Relaxed point defects in Y2N3Hf (P-3m1)

Each is one defect in a periodic cell, named by the atoms that it adds and removes. Nearby atoms may have rearranged, and its site needn't be the most stable one. Unless it was free, the lattice is the bulk crystal's, which may come from another functional.

O in place of one N atom (Hf42N125OY84), relaxed in r2SCAN:
252
Lattice="-8.3573 -2.8951 0 6.6858 -5.7901 0 0 0 49.9915" pbc="T T T"
Y -3.343 -5.79 0.001
Y 0 -5.79 0.001
Y 3.343 -5.79 0.001
Y -5.014 -2.895 0.001
Y -1.671 -2.895 0.001
Y 1.671 -2.895 0.001
Y 0 0 0.001
N -1.671 -6.755 1.5
N 1.671 -6.755 1.5
N -6.686 -3.86 1.5
N -3.343 -3.86 1.5
N 0 -3.86 1.5
N 3.343 -3.86 1.5
N -1.671 -0.965 1.5
Hf 0 -7.72 2.709
Hf -5.014 -4.825 2.709
Hf -1.671 -4.825 2.709
Hf 1.671 -4.825 2.709
Hf 5.014 -4.825 2.709
Hf -3.343 -1.93 2.709
Hf 0 -1.93 2.709
N -3.343 -5.79 3.943
N 0 -5.79 3.943
N 3.343 -5.79 3.943
N -5.014 -2.895 3.943
N -1.671 -2.895 3.943
N 1.671 -2.895 3.943
N 0 0 3.943
Y -1.671 -6.755 5.461
Y 1.671 -6.755 5.461
Y -6.686 -3.86 5.461
Y -3.343 -3.86 5.461
Y 0 -3.86 5.461
Y 3.343 -3.86 5.461
Y -1.671 -0.965 5.461
N 0 -7.72 6.871
N -5.014 -4.825 6.871
N -1.671 -4.825 6.871
N 1.671 -4.825 6.871
N 5.014 -4.825 6.871
N -3.343 -1.93 6.871
N 0 -1.93 6.871
Y -3.343 -5.79 8.278
Y 0 -5.79 8.278
Y 3.343 -5.79 8.278
Y -5.014 -2.895 8.278
Y -1.671 -2.895 8.278
Y 1.671 -2.895 8.278
Y 0 0 8.278
N -1.671 -6.755 9.811
N 1.672 -6.755 9.81
N -6.686 -3.86 9.81
N -3.343 -3.86 9.81
N 0 -3.86 9.81
N 3.343 -3.86 9.81
N -1.672 -0.965 9.81
Hf 0 -7.72 11.035
Hf -5.014 -4.825 11.035
Hf -1.671 -4.825 11.035
Hf 1.671 -4.825 11.035
Hf 5.014 -4.825 11.035
Hf -3.343 -1.93 11.035
Hf 0 -1.93 11.035
N -3.343 -5.79 12.235
N 0 -5.79 12.235
N 3.343 -5.79 12.235
N -5.014 -2.895 12.235
N -1.672 -2.895 12.235
N 1.671 -2.895 12.235
N 0 0 12.235
Y -1.671 -6.755 13.812
Y 1.672 -6.755 13.812
Y -6.686 -3.86 13.812
Y -3.343 -3.86 13.812
Y 0 -3.86 13.812
Y 3.343 -3.86 13.812
Y -1.671 -0.965 13.812
N 0 -7.72 15.163
N -5.014 -4.825 15.164
N -1.672 -4.825 15.163
N 1.671 -4.825 15.164
N 5.014 -4.825 15.163
N -3.343 -1.93 15.164
N 0 -1.93 15.164
Hf -3.343 -5.791 16.501
Hf 0 -5.79 16.501
Hf 3.344 -5.79 16.501
Hf -5.015 -2.895 16.501
Hf -1.671 -2.896 16.501
Hf 1.671 -2.895 16.5
Hf 0.001 0 16.501
N 0.001 -7.719 17.826
N -5.014 -4.825 17.827
N -1.673 -4.825 17.826
N 1.672 -4.825 17.827
N 5.015 -4.827 17.826
N -3.343 -1.93 17.828
N 0 -1.93 17.827
Y 1.673 -6.754 19.249
Y -6.686 -3.862 19.25
Y -3.345 -3.86 19.249
Y 0.002 -3.859 19.25
Y 3.341 -3.859 19.25
Y -1.671 -0.967 19.249
Y -1.671 -6.755 19.251
N -1.673 -8.678 20.707
N -3.336 -5.792 20.707
N -0.005 -5.795 20.707
N 3.356 -5.787 20.704
N -5.024 -2.885 20.704
N -1.675 -2.908 20.704
N 1.671 -2.895 20.694
Y 0.021 -7.732 22.095
Y -5.012 -4.831 22.12
Y -1.672 -4.801 22.095
Y 1.666 -4.824 22.12
Y 4.993 -4.838 22.095
Y -3.343 -1.93 22.12
Y 0.004 -1.925 22.12
O -1.671 -6.755 23.556
N 1.651 -6.76 23.558
N -3.328 -3.875 23.558
N -0.006 -3.88 23.559
N 3.364 -3.856 23.559
N -6.7 -3.844 23.559
N -1.665 -0.945 23.558
Y -3.365 -5.778 25.023
Y 0.021 -5.777 25.023
Y 3.349 -5.791 24.996
Y -5.016 -2.889 24.996
Y -1.675 -2.9 24.996
Y 1.671 -2.895 24.996
Y 0.001 -0.025 25.023
N -0.007 -7.718 26.41
N -5.004 -4.836 26.412
N -1.67 -4.832 26.41
N 1.656 -4.829 26.412
N 5.02 -4.82 26.41
N -3.343 -1.93 26.424
N 0.004 -1.915 26.412
Y -1.671 -6.755 27.876
Y 1.674 -6.757 27.876
Y -6.684 -3.861 27.878
Y -3.343 -3.857 27.876
Y 0 -3.858 27.878
Y 3.342 -3.861 27.878
Y -1.674 -0.966 27.876
N -3.345 -5.791 29.293
N 0 -5.788 29.293
N 3.343 -5.789 29.291
N -5.015 -2.896 29.291
N -1.671 -2.895 29.291
N 1.671 -2.895 29.289
N 0.002 -0.001 29.293
Y 0 -7.72 30.736
Y -5.014 -4.826 30.736
Y -1.672 -4.825 30.736
Y 1.671 -4.825 30.736
Y 5.015 -4.825 30.736
Y -3.343 -1.93 30.738
Y 0 -1.929 30.736
N -1.671 -6.755 32.167
N 1.672 -6.755 32.167
N -6.686 -3.86 32.167
N -3.343 -3.86 32.167
N 0 -3.86 32.167
N 3.343 -3.86 32.167
N -1.671 -0.965 32.167
Hf -3.343 -5.79 33.491
Hf 0 -5.79 33.491
Hf 3.343 -5.79 33.491
Hf -5.015 -2.895 33.491
Hf -1.671 -2.895 33.491
Hf 1.671 -2.895 33.491
Hf 0 0 33.491
N -1.671 -6.755 34.829
N 1.672 -6.755 34.829
N -6.686 -3.86 34.829
N -3.343 -3.86 34.829
N 0 -3.86 34.829
N 3.343 -3.86 34.829
N -1.672 -0.965 34.829
Y 0 -7.72 36.181
Y -5.014 -4.825 36.181
Y -1.671 -4.825 36.181
Y 1.672 -4.825 36.181
Y 5.014 -4.825 36.181
Y -3.343 -1.93 36.181
Y 0 -1.93 36.181
N -3.343 -5.79 37.758
N 0 -5.79 37.758
N 3.343 -5.79 37.758
N -5.014 -2.895 37.758
N -1.672 -2.895 37.758
N 1.671 -2.895 37.758
N 0 0 37.758
Hf -1.671 -6.755 38.958
Hf 1.671 -6.755 38.957
Hf -6.686 -3.86 38.958
Hf -3.343 -3.86 38.957
Hf 0 -3.86 38.958
Hf 3.343 -3.86 38.958
Hf -1.672 -0.965 38.957
N 0 -7.72 40.182
N -5.014 -4.825 40.182
N -1.671 -4.825 40.182
N 1.671 -4.825 40.182
N 5.014 -4.825 40.182
N -3.343 -1.93 40.182
N 0 -1.93 40.182
Y -3.343 -5.79 41.715
Y 0 -5.79 41.715
Y 3.343 -5.79 41.714
Y -5.014 -2.895 41.714
Y -1.671 -2.895 41.714
Y 1.671 -2.895 41.715
Y 0 0 41.715
N -1.671 -6.755 43.121
N 1.671 -6.755 43.121
N -6.686 -3.86 43.121
N -3.343 -3.86 43.121
N 0 -3.86 43.121
N 3.343 -3.86 43.121
N -1.671 -0.965 43.121
Y 0 -7.72 44.531
Y -5.014 -4.825 44.531
Y -1.671 -4.825 44.531
Y 1.671 -4.825 44.531
Y 5.014 -4.825 44.531
Y -3.343 -1.93 44.531
Y 0 -1.93 44.531
N -3.343 -5.79 46.05
N 0 -5.79 46.05
N 3.343 -5.79 46.05
N -5.014 -2.895 46.05
N -1.671 -2.895 46.05
N 0 0 46.05
N 1.671 -2.895 46.05
Hf -1.671 -6.755 47.284
Hf 1.671 -6.755 47.284
Hf -6.686 -3.86 47.284
Hf -3.343 -3.86 47.284
Hf 0 -3.86 47.284
Hf 3.343 -3.86 47.284
Hf -1.671 -0.965 47.284
N 0 -7.72 48.492
N -5.014 -4.825 48.492
N -1.671 -4.825 48.492
N 1.671 -4.825 48.492
N 5.014 -4.825 48.492
N -3.343 -1.93 48.492
N 0 -1.93 48.492
